Relaxed structures: amorphous SiO2/HfO2 with an oxide layer of 75% Sr and 25% Be

Each slab has the added oxide between SiO2 below and HfO2 above. Learned potentials melted, quenched and relaxed it. DFT then relaxed only its middle, for up to 12 steps.

A slab (Be2Hf24O104Si24Sr6), relaxed in r2SCAN:
160
Lattice="10.5 0 0 0 10.5 0 0 0 29" pbc="T T F"
O 6.974 1.133 5.323
O 1.548 0.157 5.547
O 4.211 0.313 5.504
O 9.504 0.503 5.513
O 8.792 3.213 5.513
Si 8.408 1.641 5.912
O 10.424 8.464 6.041
Si 5.689 0.572 6.174
Si 2.854 0.858 6.219
O 9.564 5.928 6.161
Si 0.152 10.073 6.207
O 3.076 2.492 6.294
O 7.142 5.053 6.44
Si 8.686 4.574 6.458
O 6.045 9.573 6.668
Si 9.586 7.378 6.938
O 8.088 7.968 7.037
O 4.683 4.481 7.057
O 5.433 1.809 7.21
Si 4.251 2.934 7.356
O 8.391 1.663 7.546
Si 5.97 5.375 7.503
O 5.741 6.997 7.582
Si 6.633 8.383 7.581
O 2.651 0.529 7.83
O 0.215 10.229 7.842
O 0.504 2.255 7.885
O 9.149 4.119 7.952
Si 9.465 2.589 8.348
Si 1.196 0.878 8.463
O 10.138 7.206 8.472
Sr 3.419 6.804 8.8
O 3.826 2.789 8.896
O 6.43 4.784 8.939
O 6.766 9.087 9.023
O 4.145 8.904 9.172
O 9.235 2.32 9.881
Si 5.373 9.506 9.935
Si 0.179 7.315 10.025
O 1.281 0.644 10.054
O 5.163 0.677 10.193
O 1.652 6.759 10.189
Si 4.35 2.12 10.287
Si 5.888 4.711 10.476
O 0.066 8.875 10.53
O 4.584 5.599 10.606
O 5.597 3.102 10.766
O 9.721 6.486 11.031
Si 0.563 10.218 11.212
O 3.264 2.201 11.437
Si 9.794 2.28 11.396
O 7.183 5.03 11.396
O 5.616 8.942 11.451
O 0.652 3.084 11.568
O 9.866 0.679 11.778
Be 1.938 2.467 12.186
O 8.465 2.764 12.224
Sr 2.814 5.848 12.327
O 1.52 9.972 12.524
Sr 6.268 1.582 12.598
Si 7.865 4.249 12.64
Si 9.819 6.487 12.656
Si 5.113 8.578 12.979
O 9.192 5.031 13.112
O 8.82 7.655 13.179
O 3.706 7.906 13.237
O 0.737 6.604 13.361
O 1.615 1.905 13.592
O 6.698 3.88 13.672
O 6.279 7.713 13.693
O 5.223 10.101 13.661
Si 1.569 0.362 13.902
O 4.597 1.984 14.336
O 2.675 4.432 14.358
Si 7.72 7.478 14.351
Si 4.517 0.463 14.868
O 2.91 10.456 14.893
O 0.532 10.433 15.062
O 7.882 6.127 15.182
Sr 1.784 7.86 15.207
Sr 0.345 4.185 15.306
O 8.052 8.682 15.435
O 8.647 3.055 15.453
Hf 3.976 3.683 15.537
O 5.223 5.322 15.634
Hf 7.147 4.243 15.725
Sr 8.869 0.795 15.988
O 5.18 0.15 16.266
O 5.832 2.877 16.636
O 3.163 2.201 16.739
O 1.097 6.154 16.704
Hf 1.816 0.639 16.84
Si 8.104 8.272 17.021
O 0.357 1.889 17.066
O 3.441 4.801 17.339
Hf 5.186 6.189 17.466
O 3.412 7.404 17.52
O 9.451 7.537 17.525
O 7.01 5.129 17.555
Be 2.384 6.043 17.563
O 6.62 7.817 17.58
O 1.219 9.382 17.599
O 10.011 4.226 17.788
O 8.304 9.717 17.752
Hf 4.934 1.521 17.88
O 3.304 0.165 18.32
Hf 10.418 5.97 18.467
O 6.284 0.559 18.887
Hf 10.264 2.605 18.967
Hf 2.994 8.815 18.972
O 10.08 0.647 19.146
O 1.841 5.682 19.09
Hf 10.094 9.267 19.132
O 5.099 5.388 19.305
Hf 6.657 9.241 19.29
Hf 3.25 4.202 19.352
O 4.647 2.729 19.544
Hf 7.25 4.649 19.466
O 8.72 5.811 19.637
O 1.591 2.917 19.701
O 8.354 2.96 19.702
O 4.876 8.347 19.683
O 1.252 8.165 19.771
O 8.404 8.418 19.866
O 3.164 4.136 21.411
O 6.676 4.134 21.413
O 10.172 4.135 21.414
O 3.168 9.383 21.405
O 6.676 9.383 21.407
O 10.171 9.384 21.407
O 3.167 1.607 21.605
O 6.672 1.606 21.603
O 10.169 1.607 21.608
O 3.17 6.855 21.606
O 6.668 6.854 21.602
O 10.168 6.855 21.606
Hf 1.418 2.723 21.897
Hf 4.919 2.72 21.89
Hf 8.421 2.724 21.895
Hf 1.418 7.97 21.888
Hf 4.92 7.97 21.89
Hf 8.419 7.972 21.888
Hf 3.168 0.131 22.992
Hf 6.671 0.135 22.992
Hf 10.169 0.132 22.994
Hf 3.168 5.384 22.997
Hf 6.669 5.386 22.996
Hf 10.168 5.385 22.999
O 1.418 1.278 23.423
O 4.92 1.279 23.415
O 8.418 1.281 23.422
O 1.421 4.088 23.373
O 4.916 4.089 23.361
O 8.424 4.09 23.372
O 1.417 6.531 23.42
O 4.92 6.532 23.423
O 8.415 6.533 23.42
O 1.421 9.335 23.362
O 4.92 9.338 23.361
O 8.422 9.338 23.364

A slab (Be2Hf24O104Si24Sr6), relaxed in r2SCAN:
160
Lattice="10.5 0 0 0 10.5 0 0 0 29" pbc="T T F"
O 3.003 5.303 5.324
O 2.218 7.992 5.358
O 0.328 6.162 5.557
O 0.389 10.054 5.595
O 3.007 0.001 5.887
O 3.948 2.685 5.878
Si 1.937 6.441 5.862
O 8.006 0.011 6.016
O 5.602 4.932 6.104
O 9.13 8.247 6.083
Si 1.809 9.397 6.12
Si 4.059 4.326 6.17
O 8.254 5.712 6.322
Si 9.542 6.713 6.435
Si 9.46 9.825 6.378
Si 3.913 1.186 6.597
O 5.473 0.71 6.753
Si 6.841 5.403 7.102
Si 6.946 0.243 7.259
O 2.064 6.485 7.488
O 3.537 4.511 7.651
O 1.465 8.93 7.683
O 6.519 6.773 7.925
O 9.767 10.467 7.868
O 3.166 1.264 8.042
O 10.076 6.903 7.962
O 6.835 9.361 8.129
O 7.665 1.368 8.21
O 7.048 4.171 8.157
Si 1.074 7.456 8.323
Si 9.141 1.09 8.884
Si 6.793 7.977 8.984
O 10.055 2.446 9.12
Si 3.445 4.299 9.247
Si 3.147 0.451 9.452
O 4.849 3.539 9.602
O 2.021 3.573 9.592
O 3.091 9.319 9.611
Si 6.426 3.94 9.664
O 8.08 7.495 9.796
O 1.262 7.419 9.888
O 1.79 1.068 10.047
Si 0.947 2.464 10.013
O 4.587 0.646 10.202
O 3.462 5.594 10.185
O 5.776 8.604 10.253
O 9.228 0.499 10.434
O 7.08 2.669 10.45
O 6.727 5.289 10.523
O 9.406 5.252 10.72
Si 2.268 8.401 10.673
Si 8.139 6.172 10.79
Si 5.311 9.955 11.073
O 1.345 9.428 11.471
O 6.656 0.24 11.648
O 0.358 2.404 11.555
O 3.117 7.528 11.703
Si 9.782 1.213 11.817
Si 7.031 1.835 11.813
Si 3.267 5.879 11.803
O 7.992 6.785 12.292
O 4.408 9.784 12.444
O 8.489 1.87 12.522
O 1.98 5.208 12.488
O 4.471 5.428 12.739
O 10.206 0.116 12.938
O 6.151 2.574 12.945
Sr 10.263 5.657 12.855
Si 0.761 9.338 12.961
O 10.469 8.035 13.341
Sr 8.108 8.944 13.365
Sr 6.558 5.471 13.581
Si 3.648 9.471 13.869
O 2.014 9.728 13.932
O 3.956 7.963 14.308
Si 6.34 2.476 14.576
Sr 3.078 4.533 14.621
O 6.758 7.514 14.935
O 4.837 2.839 15.07
O 7.431 3.581 15.068
O 4.072 10.421 15.121
O 6.608 1.062 15.293
O 8.908 5.781 15.505
O 9.062 9.009 15.681
O 1.046 5.081 15.995
Hf 4.913 7.539 15.988
O 4.793 5.587 16.124
Be 10.325 5.949 16.081
Hf 4.684 1.287 16.435
Hf 8.11 7.554 16.466
Sr 1.474 9.73 16.835
Hf 8.057 4.363 16.885
Sr 8.169 0.208 17.078
O 3.362 8.036 17.181
O 6.295 8.29 17.304
O 3.716 2.925 17.39
O 10.357 0.961 17.547
O 10.148 6.628 17.485
O 6.579 3.272 17.731
O 7.055 5.882 17.67
O 3.402 0.414 17.888
O 5.925 0.606 17.91
O 9.599 3.78 17.988
Hf 4.819 4.675 18.038
Hf 1.071 4.967 18.062
O 2.982 5.574 18.193
O 8.458 8.534 18.488
Be 4.695 10.225 18.767
O 1.446 3.276 18.978
O 1.324 8.534 18.993
Hf 10.253 2.015 19.13
Hf 3.121 7.547 19.1
Hf 3.056 2.027 19.242
Hf 6.624 7.464 19.221
Hf 10.051 7.571 19.344
Hf 6.342 2.054 19.358
O 4.774 8.764 19.375
O 5.021 6.175 19.54
O 8.274 1.362 19.588
O 4.76 3.383 19.626
O 1.362 0.952 19.84
O 1.015 6.079 19.755
O 4.741 0.856 19.915
O 8.317 6.407 19.877
O 3.044 2.16 21.442
O 6.541 2.161 21.439
O 10.042 2.162 21.439
O 3.045 7.408 21.426
O 6.548 7.411 21.425
O 10.051 7.408 21.423
O 3.048 4.878 21.625
O 6.546 4.881 21.618
O 10.046 4.88 21.623
O 3.046 10.133 21.63
O 6.545 10.134 21.634
O 10.047 10.134 21.627
Hf 1.296 0.749 21.921
Hf 4.795 0.75 21.926
Hf 8.297 0.75 21.923
Hf 1.298 5.995 21.906
Hf 4.796 5.997 21.904
Hf 8.297 5.999 21.904
Hf 3.047 3.413 23.024
Hf 6.545 3.416 23.019
Hf 10.044 3.414 23.021
Hf 3.046 8.656 23.014
Hf 6.547 8.659 23.015
Hf 10.048 8.657 23.011
O 1.292 2.115 23.396
O 4.797 2.118 23.399
O 8.294 2.12 23.395
O 1.296 4.558 23.439
O 4.798 4.562 23.44
O 8.293 4.564 23.438
O 1.296 7.359 23.382
O 4.8 7.365 23.377
O 8.299 7.366 23.377
O 1.296 9.802 23.443
O 4.793 9.805 23.448
O 8.299 9.806 23.444

A slab (Be2Hf24O104Si24Sr6), relaxed in r2SCAN:
160
Lattice="10.5 0 0 0 10.5 0 0 0 28" pbc="T T F"
O 5.545 3.432 5.146
O 0.218 3.483 5.142
O 7.656 1.917 5.215
O 2.867 2.865 5.18
O 0.972 0.906 5.278
O 0.403 8.743 5.335
O 8.999 10.304 5.335
O 10.279 6.094 5.452
O 8.203 4.44 5.551
Si 1.363 2.436 5.669
Si 7.058 3.302 5.763
Si 9.795 4.607 5.902
O 2.228 7.192 5.865
Si 0.024 10.211 5.856
Si 4.264 2.882 6.026
Si 7.805 0.562 6.08
Si 0.621 7.326 6.075
O 6.435 10.212 6.076
O 4.045 9.175 6.325
O 4.459 1.349 6.555
Si 3.308 7.849 6.873
Si 5.028 10.358 6.858
O 4.31 6.599 7.163
O 1.403 2.57 7.29
O 6.815 3.069 7.334
O 4.238 3.925 7.283
O 10.083 4.404 7.514
O 0.079 10.281 7.494
O 8.265 0.832 7.625
O 2.075 5.135 7.695
O 0.199 7.421 7.66
Si 3.682 5.298 7.917
Si 1.043 3.939 8.09
O 2.537 8.238 8.262
O 5.268 10.115 8.437
Si 9.358 0.05 8.546
O 8.601 9.112 8.824
Si 6.912 3.324 8.926
Si 1.122 7.783 8.941
O 6.474 4.886 9.19
O 3.815 5.672 9.491
O 1.05 3.365 9.612
O 5.927 2.288 9.712
O 8.348 3.167 9.669
O 0.988 6.436 9.811
O 9.866 0.555 10.007
O 4.572 8.215 9.992
O 0.822 8.986 9.972
Si 5.211 9.668 9.952
O 3.452 2.802 10.193
O 7.635 7.058 10.179
Si 7.958 8.633 10.215
Si 6.761 5.75 10.533
Si 4.116 6.796 10.636
O 6.685 9.543 10.595
Si 4.729 1.968 10.738
O 4.418 0.334 10.781
Si 2.054 3.251 10.885
Si 10.434 9.85 11.024
O 9.937 4.759 11.069
Si 8.734 3.715 11.173
Si 0.667 5.794 11.26
O 5.447 6.166 11.359
O 9.062 8.942 11.371
O 1.956 4.743 11.533
O 7.487 4.764 11.59
O 3.062 7.149 11.737
O 1.94 2.302 12.223
O 4.956 2.38 12.286
O 8.705 2.674 12.358
O 0.445 6.811 12.437
O 0.602 10.121 12.43
Sr 2.984 9.121 13.033
Hf 3.39 2.128 13.682
Sr 6.66 3.656 13.667
Sr 2.641 5.74 13.666
Sr 9.441 8.124 13.68
O 6.113 9.225 14.069
Sr 10.172 2.317 14.197
O 0.272 4.594 14.288
O 4.339 0.566 14.466
O 4 3.751 14.531
O 4.185 7.248 14.517
Be 5.889 0.094 14.681
O 0.638 7.124 15.177
O 8.214 3.551 15.344
O 7.662 7.122 15.327
O 1.992 9.414 15.302
O 2.19 1.925 15.351
Hf 5.679 7.941 15.405
O 7.089 0.598 15.546
Si 0.442 5.534 15.535
Be 1.473 8.147 16.009
O 1.886 5.116 16.195
Hf 2.958 0.238 16.394
Hf 3.282 3.643 16.552
O 9.807 5.513 16.744
O 4.523 9.297 16.66
O 9.726 1.901 16.883
O 4.584 5.14 16.861
O 4.306 1.885 16.957
O 9.133 9.106 17.012
Hf 8.142 0.509 17.164
Hf 8.557 3.738 17.202
Hf 8.357 7.078 17.189
O 1.435 7.975 17.54
O 6.433 7.621 17.618
O 1.491 0.246 17.856
O 7.235 2.361 17.87
O 7.426 5.31 17.927
O 1.956 3.212 18.066
O 6.658 10.444 18.401
Hf 0.473 1.983 18.54
Hf 5.503 5.579 18.495
Hf 5.215 9.013 18.544
Hf 0.128 9.087 18.493
Hf 5.459 1.815 18.58
Sr 1.245 5.655 18.555
O 9.58 0.323 19.038
O 9.757 3.606 18.974
O 4.704 3.715 19.043
O 9.555 7.362 18.972
O 4.19 0.209 19.07
O 4.323 7.18 19.07
O 0.312 1.969 20.687
O 5.561 1.968 20.685
O 0.314 5.469 20.688
O 5.564 5.47 20.688
O 0.313 8.968 20.687
O 5.563 8.968 20.688
O 3.034 1.967 20.882
O 8.285 1.966 20.881
O 3.034 5.465 20.882
O 8.286 5.465 20.883
O 3.035 8.964 20.883
O 8.285 8.966 20.883
Hf 4.148 0.216 21.17
Hf 9.399 0.216 21.17
Hf 4.149 3.715 21.171
Hf 9.4 3.715 21.171
Hf 4.15 7.215 21.172
Hf 9.399 7.216 21.171
Hf 1.563 1.964 22.271
Hf 6.812 1.964 22.271
Hf 1.563 5.464 22.273
Hf 6.813 5.464 22.272
Hf 1.563 8.963 22.272
Hf 6.813 8.963 22.271
O 0.267 0.218 22.644
O 5.516 0.219 22.644
O 0.267 3.718 22.645
O 5.517 3.718 22.643
O 0.266 7.219 22.647
O 5.516 7.218 22.646
O 2.708 0.214 22.693
O 7.958 0.214 22.694
O 2.709 3.714 22.696
O 7.959 3.714 22.695
O 2.708 7.212 22.695
O 7.958 7.213 22.695

A slab (Be2Hf24O104Si24Sr6), relaxed in r2SCAN:
160
Lattice="10.5 0 0 0 10.5 0 0 0 29" pbc="T T F"
O 1.528 5.65 5.436
O 10.086 7.745 5.536
O 2.357 2.89 5.638
O 7.409 8.107 5.624
O 4.692 8.739 5.577
O 2.846 0.21 5.685
O 0.362 1.265 5.711
O 3.949 4.829 6.061
Si 0.961 7.053 6.118
O 2.122 8.178 6.056
O 8.904 10.155 6.105
Si 1.901 1.433 6.2
Si 2.369 4.428 6.191
O 8.444 2.309 6.337
Si 8.849 8.543 6.257
Si 3.306 9.261 6.284
O 6.804 4.389 6.35
Si 5.981 8.136 6.388
Si 9.491 1.085 6.557
Si 5.364 5.053 6.831
O 5.612 6.641 6.871
Si 8.04 3.655 7.16
O 9.398 4.539 7.412
O 1.598 4.3 7.647
O 0.579 6.617 7.635
O 6.166 9.104 7.695
O 1.927 1.31 7.832
O 8.875 8.168 7.831
O 3.611 9.394 7.883
O 9.86 1.13 8.144
Si 0.256 5.11 8.15
O 5.057 4.369 8.262
O 7.438 3.297 8.637
Si 4.966 9.235 8.774
Si 0.757 1.27 8.949
Si 6.117 3.975 9.425
Si 8.482 8.471 9.361
O 4.748 7.744 9.475
O 1.171 10.243 9.52
O 0.409 5.46 9.767
O 8.195 10.013 9.789
O 7.22 7.706 9.909
O 5.5 10.273 9.893
O 6.339 5.421 10.106
O 0.748 2.266 10.183
O 9.677 7.849 10.212
O 5.284 3.031 10.433
Si 5.881 6.971 10.413
Si 0.288 6.845 10.722
Si 6.933 10.459 10.706
O 1.489 7.971 10.984
Si 1.353 9.656 11.018
O 7.051 1.512 11.078
Sr 2.763 3.582 11.096
Be 0.47 1.567 11.598
O 2.827 9.942 11.741
O 0.322 0.053 11.865
Si 5.852 2.267 11.932
O 5.55 7.2 11.928
O 4.242 1.666 12.127
O 0.015 6.18 12.144
O 6.884 9.713 12.175
O 1.055 2.516 12.643
O 6.248 3.674 12.642
O 3.839 4.821 12.782
Si 3.533 0.38 12.856
Sr 3.464 7.252 13.126
O 6.341 1.451 13.476
Si 5.189 4.484 13.58
O 4.663 9.959 13.587
Si 6.294 10.352 13.608
Si 10.437 6.577 13.75
Sr 7.402 7.531 13.662
O 2.522 0.869 14.043
O 9.755 7.983 14.011
Si 1.18 1.907 14.145
O 6.087 5.706 14.13
O 9.619 5.321 14.427
O 1.41 6.341 14.395
O 10.349 1.304 14.746
O 7.035 9.735 14.856
O 1.769 3.088 15.136
O 4.987 3.764 15.051
Sr 7.912 2.823 15.243
O 3.974 6.94 15.404
Hf 0.649 4.706 15.633
Sr 9.677 9.763 15.858
Sr 3.843 1.959 16.098
Hf 5.591 5.649 16.134
O 6.616 7.351 16.178
O 9.76 3.661 16.497
Hf 2.723 7.271 16.895
O 1.454 8.777 16.922
O 8.534 1.276 17.122
O 7.013 4.457 17.101
O 1.171 5.916 17.103
O 5.05 0.173 17.328
Hf 6.075 8.838 17.373
O 4.151 5.496 17.573
Hf 10.335 2.253 17.835
O 0.681 0.491 17.864
O 4.318 8.077 17.942
O 7.989 9.266 17.918
O 1.204 3.66 18.366
O 3.577 2.436 18.476
Be 2.668 3.604 18.852
Hf 7.553 3.957 18.944
Hf 1.11 9.29 18.856
Hf 7.894 0.768 18.993
O 6.451 2.214 19.042
O 2.292 7.311 19.047
O 6.471 7.457 19.008
O 10.172 7.542 18.968
Hf 0.836 5.728 19.145
Hf 4.514 0.863 19.177
O 9.081 2.429 19.328
Hf 4.528 6.463 19.265
Hf 8.343 8.064 19.535
O 9.435 5.021 19.605
O 2.808 10.179 19.63
O 2.789 4.907 19.739
O 6.05 4.981 19.738
O 6.219 10.152 19.703
O 9.508 9.898 19.761
O 0.91 1.016 21.34
O 4.411 1.015 21.342
O 7.913 1.018 21.341
O 0.913 6.265 21.339
O 4.412 6.265 21.337
O 7.911 6.267 21.339
O 0.916 3.739 21.536
O 4.414 3.739 21.536
O 7.914 3.74 21.535
O 0.918 8.99 21.537
O 4.414 8.989 21.537
O 7.914 8.991 21.536
Hf 2.664 4.853 21.823
Hf 6.164 4.854 21.823
Hf 9.665 4.854 21.822
Hf 2.666 10.104 21.827
Hf 6.164 10.104 21.826
Hf 9.666 10.104 21.824
Hf 0.914 2.267 22.924
Hf 4.414 2.268 22.926
Hf 7.914 2.268 22.924
Hf 0.915 7.517 22.924
Hf 4.414 7.516 22.924
Hf 7.913 7.518 22.923
O 2.662 0.976 23.296
O 6.164 0.975 23.296
O 9.664 0.972 23.297
O 9.664 3.413 23.347
O 2.666 6.225 23.293
O 6.162 6.224 23.294
O 9.663 6.222 23.294
O 9.665 8.662 23.347
O 2.664 3.417 23.353
O 6.165 3.416 23.351
O 2.665 8.666 23.355
O 6.164 8.665 23.352

A slab (Be2Hf24O104Si24Sr6), relaxed in r2SCAN:
160
Lattice="10.5 0 0 0 10.5 0 0 0 29" pbc="T T F"
O 2.196 9.582 5.34
O 3.457 1.497 5.479
O 4.907 9.695 5.498
O 2.229 6.995 5.625
O 3.56 4.339 5.722
O 10.252 8.343 5.855
Si 3.481 10.419 5.91
Si 1.383 8.343 6.059
O 7.583 8.795 6.11
Si 3.714 2.834 6.409
Si 2.72 5.62 6.388
O 10.402 2.577 6.62
Si 6.082 9.27 6.575
O 9.355 0.16 6.695
O 1.267 4.969 6.709
Si 9.071 9.065 6.766
O 5.261 2.635 6.929
O 6.335 0.138 7.39
Si 0.986 3.529 7.383
O 5.471 8.047 7.439
Si 9.438 1.567 7.476
O 2.467 2.821 7.506
O 7.912 2.169 7.628
O 3.667 6.087 7.635
O 3.37 10.364 7.55
Si 6.341 1.71 7.745
O 1.453 8.596 7.665
Si 4.519 7.212 8.447
O 9.073 8.654 8.354
Si 2.511 9.425 8.568
O 0.241 3.894 8.757
O 10.253 1.353 8.87
O 9.43 6.233 9.095
O 3.45 8.221 9.158
O 6.175 1.82 9.374
O 5.353 6.435 9.561
O 1.664 10.169 9.725
Si 10.356 5.103 9.789
Si 9.035 7.838 9.781
Si 0.133 0.14 9.991
O 7.417 7.935 9.978
O 4.361 10.475 10.289
O 9.78 9.343 10.453
Si 5.279 1.18 10.649
O 1.103 5.68 10.606
Si 6.326 7.009 10.703
O 9.342 4.488 11.007
Sr 8.281 2.196 11.055
O 4.423 2.533 11.073
O 0.074 1.101 11.319
O 7.077 5.73 11.399
O 9.311 7.178 11.42
O 3.318 6.638 11.621
Sr 3.225 8.967 11.699
O 6.452 0.88 11.769
Si 8.635 5.755 11.832
O 5.595 7.957 11.778
Si 2.129 5.691 11.906
O 2.438 4.088 12.108
Si 3.38 2.803 12.26
O 2.428 1.471 12.408
Si 0.917 1.029 12.741
Be 6.873 0.336 13.26
O 1.343 6.282 13.292
O 0.978 10.036 13.331
O 8.828 5.631 13.413
Si 5.659 8.024 13.421
O 8.468 0.826 13.526
Sr 9.381 8.632 13.537
O 4.201 2.881 13.632
O 0.187 2.135 13.703
O 6.953 9.035 13.714
O 5.798 6.511 13.97
O 4.346 8.817 13.957
O 5.953 0.899 14.376
Si 9.339 1.71 14.58
Si 4.905 2.013 14.82
O 3.17 5.174 14.908
Si 1.779 5.984 14.862
O 8.592 3.05 15.199
Hf 9.066 5.292 15.31
Sr 2.531 9.703 15.29
O 5.741 3.229 15.506
O 0.601 4.999 15.453
Hf 5.135 5.355 15.494
O 3.739 1.308 15.699
O 1.91 7.312 15.833
O 9.923 0.966 15.899
O 7.223 5.082 16.048
O 9.21 7.15 15.972
Sr 5.987 9.647 16.022
Be 7.145 3.496 16.13
Sr 2.167 3.147 16.368
O 5.124 7.058 16.451
O 4.093 4.34 17.286
O 7.65 0.302 17.357
Hf 9.03 1.789 17.567
O 7.503 3.08 17.633
O 0.059 3.231 17.674
O 0.399 8.881 17.717
O 3.742 8.997 17.677
Hf 2.067 7.595 17.937
Hf 9.229 7.458 18.004
O 7.243 8.257 17.971
O 0.625 6.291 18.392
Hf 5.322 7.361 18.361
O 8.753 5.646 18.69
O 3.472 6.501 18.857
O 5.562 0.539 19
O 2.092 0.677 18.971
O 5.911 5.705 19.141
O 9.301 0.698 19.223
Hf 0.181 4.467 19.209
Hf 3.998 4.534 19.207
Hf 7.322 9.994 19.162
Hf 7.307 4.259 19.284
Hf 3.838 10.207 19.334
Hf 0.482 10.068 19.372
O 2.099 3.807 19.62
O 9.157 8.636 19.733
O 5.549 3.323 19.834
O 2.062 8.664 19.781
O 5.5 8.713 19.842
O 9.07 3.352 19.861
O 0.338 4.614 21.443
O 3.837 4.613 21.444
O 7.34 4.615 21.443
O 0.338 9.863 21.425
O 3.834 9.861 21.424
O 7.337 9.862 21.427
O 0.339 2.091 21.634
O 3.842 2.089 21.633
O 7.341 2.091 21.635
O 0.338 7.336 21.626
O 3.839 7.337 21.628
O 7.339 7.336 21.626
Hf 2.091 3.205 21.929
Hf 5.59 3.205 21.93
Hf 9.09 3.207 21.929
Hf 2.089 8.454 21.909
Hf 5.59 8.453 21.909
Hf 9.089 8.452 21.91
Hf 0.34 0.616 23.012
Hf 3.84 0.615 23.012
Hf 7.341 0.616 23.014
Hf 0.339 5.872 23.022
Hf 3.839 5.873 23.023
Hf 7.338 5.873 23.024
O 2.09 1.766 23.449
O 2.087 4.581 23.398
O 5.589 4.581 23.398
O 9.088 4.581 23.398
O 2.088 7.022 23.443
O 5.589 7.023 23.445
O 9.088 7.022 23.444
O 2.09 9.828 23.378
O 5.588 9.828 23.376
O 9.092 9.826 23.377
O 5.592 1.766 23.451
O 9.09 1.765 23.451

A slab (Be2Hf24O104Si24Sr6), relaxed in r2SCAN:
160
Lattice="10.5 0 0 0 10.5 0 0 0 29" pbc="T T F"
O 2.8 1.732 5.338
O 3.78 4.45 5.432
O 2.109 9.531 5.571
O 5.702 6.305 5.687
O 2.849 6.98 5.763
Si 3.501 2.99 6.121
Si 4.111 5.93 6.082
O 8.087 7.658 6.157
Si 2.239 0.499 6.269
Si 1.842 8.138 6.412
O 0.204 7.961 6.469
O 4.866 2.257 6.611
O 8.111 5.045 6.559
Si 7.133 6.383 6.559
O 0.777 1.049 6.696
O 9.102 10.183 6.674
Si 9.228 8.556 6.926
O 8.94 2.442 6.984
Si 9.775 1.052 7.283
O 2.535 3.349 7.385
O 3.264 0.193 7.55
Si 8.142 3.76 7.584
O 4.159 5.885 7.706
O 6.579 3.515 7.862
O 2.259 8.384 7.981
Si 5.511 2.351 8.085
O 6.653 6.576 8.101
O 4.837 8.443 8.115
Si 3.508 9.333 8.444
Si 5.133 6.892 8.55
O 8.918 8.432 8.517
O 6.283 1.079 8.731
O 9.939 0.973 8.903
Si 2.794 3.078 8.954
O 8.663 4.085 9.095
O 4.367 2.756 9.154
O 1.864 1.807 9.368
Si 8.418 8.677 10.033
O 3.513 9.81 9.97
Si 0.525 1.254 10.068
O 2.485 4.219 10.092
O 4.889 6.754 10.138
Si 6.88 0.96 10.224
O 7.801 10.153 10.258
O 7.344 7.569 10.447
Si 7.86 3.908 10.517
O 7.622 2.286 10.707
O 6.562 4.741 10.716
O 10.378 2.372 11.012
O 0.732 10.469 11.016
O 5.535 0.806 11.111
Si 5.969 7.312 11.242
O 9.575 8.492 11.164
Si 4.482 10.102 11.209
O 5.336 8.81 11.584
Si 2.427 4.021 11.722
O 8.851 4.258 11.852
O 2.604 2.397 12
Si 10.328 9.635 12.11
Si 10.165 3.37 12.207
O 0.879 4.463 12.157
O 3.614 10.434 12.532
O 6.108 6.806 12.739
O 3.325 4.795 12.758
Sr 5.651 4.511 12.856
O 9.367 0.082 13.005
Si 3.269 1.42 13.124
O 0.729 8.718 13.084
Sr 10.293 6.553 13.159
O 4.71 2.167 13.512
O 10.197 2.753 13.696
Sr 5.301 8.746 14.096
Be 8.277 0.074 14.242
O 6.642 0.429 14.219
O 2.419 1.245 14.426
Si 5.908 1.801 14.6
O 6.912 3.081 14.574
O 8.477 9.153 14.905
Sr 0.608 10.026 15.067
Sr 2.804 3.718 15.244
O 0.906 5.522 15.237
Si 9.929 2.446 15.266
O 8.892 1.215 15.525
O 5.396 5.147 15.49
O 8.573 5.975 15.455
O 9.318 3.775 15.925
O 3.321 7.506 15.905
O 5.071 1.888 16.015
Hf 7.262 4.451 16.04
Be 10.044 5.196 16.02
O 6.287 7.793 16.021
O 0.783 2.127 16.114
Hf 8.326 7.838 16.24
O 0.013 7.962 16.445
Hf 1.617 6.771 16.725
Hf 4.916 6.633 16.839
O 3.194 5.34 17.433
O 10.176 0.053 17.522
O 3.067 0.04 17.556
O 10.457 5.497 17.565
O 6.575 0.345 17.666
O 6.616 5.557 17.663
Hf 8.517 1.183 17.82
O 7.554 3.084 17.762
Hf 4.677 1.337 17.87
Hf 1.256 1.222 17.981
O 2.773 2.599 18.099
O 7.991 8.306 18.201
O 1.97 7.809 18.544
O 4.947 8.196 18.544
O 10.154 2.408 18.668
O 5.081 2.958 18.976
Sr 10.233 8.625 19.035
Hf 3.326 4.265 19.12
Hf 10.187 4.341 19.124
Hf 3.203 9.2 19.125
Hf 6.593 9.376 19.089
Hf 6.626 4.299 19.184
O 1.55 0.04 19.649
O 4.861 0.102 19.625
O 8.274 0.205 19.599
O 1.488 4.993 19.701
O 8.458 5.146 19.7
O 4.933 5.388 19.698
O 3.192 4.083 21.304
O 6.692 4.082 21.306
O 10.192 4.084 21.308
O 3.193 9.332 21.305
O 6.692 9.333 21.306
O 10.191 9.334 21.304
O 3.193 1.359 21.501
O 6.693 1.36 21.503
O 10.192 1.36 21.502
O 3.193 6.61 21.503
O 6.694 6.609 21.502
O 10.194 6.612 21.499
Hf 1.442 0.247 21.787
Hf 4.943 0.247 21.789
Hf 8.441 0.248 21.789
Hf 1.442 5.498 21.79
Hf 4.942 5.497 21.79
Hf 8.443 5.497 21.79
Hf 3.193 2.833 22.888
Hf 6.692 2.834 22.89
Hf 10.193 2.833 22.89
Hf 3.193 8.083 22.889
Hf 6.694 8.082 22.889
Hf 10.193 8.082 22.888
O 1.442 1.687 23.313
O 4.942 1.687 23.314
O 8.443 1.689 23.315
O 1.446 4.128 23.262
O 4.939 4.128 23.263
O 8.439 4.129 23.264
O 1.442 6.937 23.314
O 4.943 6.937 23.314
O 8.445 6.937 23.315
O 1.441 9.378 23.26
O 4.942 9.377 23.263
O 8.441 9.377 23.262
